Relaxed structures: amorphous Ta57La25Hf18 oxide

A learned potential made each cell by melting and quenching, and DFT then relaxed it at 0 K.

A cell of the glass, with its volume free (Hf5La8O67Ta18), relaxed in r2SCAN+rVV10:
98
Lattice="11.1564 0 0 0 11.1564 0 0 0 11.1564" pbc="T T T"
Ta 1.231 8.856 0.047
O 2.535 3.488 0.207
O 2.647 7.43 0.169
La 8.762 3.294 0.449
O 6.619 4.4 0.382
O 4.039 1.137 0.698
Ta 9.876 6.619 0.751
La 8.499 10.275 0.839
O 8.59 7.858 0.921
O 11.138 3.143 0.981
O 4.185 5.486 1.207
Ta 4.239 7.506 1.317
O 2.045 9.737 1.505
Ta 5.017 11.064 1.612
O 0.193 7.492 1.803
O 5.003 9.13 1.843
Ta 5.858 4.819 1.972
O 9.512 5.218 2.011
O 6.068 6.856 2.016
O 6.664 0.568 2.18
O 9.212 0.955 2.18
La 2.416 3.1 2.501
O 1.196 1.029 2.735
O 7.559 3.391 2.654
O 3.174 7.515 2.911
O 4.829 3.633 3.063
O 3.887 11.133 3.167
O 1.632 5.28 3.255
Ta 1.371 7.167 3.302
Ta 2.029 10.697 3.29
Ta 7.978 1.589 3.384
O 7.723 9.167 3.356
O 6.674 5.37 3.775
Ta 6.906 7.444 3.755
Hf 8.864 4.831 3.932
O 1.061 9.14 3.874
O 8.698 6.816 4.046
O 9.179 2.665 4.45
O 6.29 1.877 4.603
O 5.278 7.61 4.713
O 8.108 0.245 4.819
O 2.261 2.685 4.848
Hf 5.889 3.812 4.967
O 10.468 4.644 5.121
O 0.999 7.018 5.11
Ta 8.415 9.547 5.214
O 2.043 11.109 5.261
O 7.323 8.08 5.714
O 4.247 4.455 5.829
O 7.808 4.455 5.813
La 1.673 4.939 5.83
O 5.505 10.327 5.781
O 10.009 9.126 6.026
Ta 2.096 1.558 6.342
Ta 9.741 3.212 6.328
Hf 6.555 0.805 6.366
O 0.193 2.323 6.466
Ta 5.279 8.583 6.476
La 1.322 8.897 6.526
O 3.515 8.152 6.567
O 6.051 2.883 6.875
O 3.937 1.39 6.988
O 8.501 1.829 6.981
O 7.8 10.191 6.954
O 2.402 3.338 7.491
Ta 4.364 3.41 7.629
O 9.886 4.483 7.745
O 1.151 6.55 7.693
O 1.382 0.341 7.818
O 6.222 7.667 8
La 7.464 5.336 8.15
Hf 9.157 9.116 8.123
O 9.173 7.107 8.2
O 4.839 9.727 8.335
O 4.969 5.088 8.388
O 6.49 0.823 8.456
O 11.104 9.334 8.468
Hf 10.828 6.03 8.821
O 9.499 11.107 8.774
Ta 8.171 1.455 8.983
O 7.959 3.285 9.302
Ta 0.253 0.02 9.356
O 4.246 2.824 9.404
La 3.88 0.544 9.517
O 10.541 1.93 9.616
Ta 5.945 8.879 9.586
O 0.924 4.597 9.656
O 7.83 9.19 9.724
O 2.038 9.792 9.846
La 3.337 5.238 10.098
O 1.612 1.12 10.336
O 9.399 5.447 10.468
O 0.019 7.342 10.485
Ta 0.874 2.92 10.572
O 5.138 7.538 10.639
O 8.066 1.078 10.826
O 5.596 10.333 10.894
O 10.86 10.141 11.06
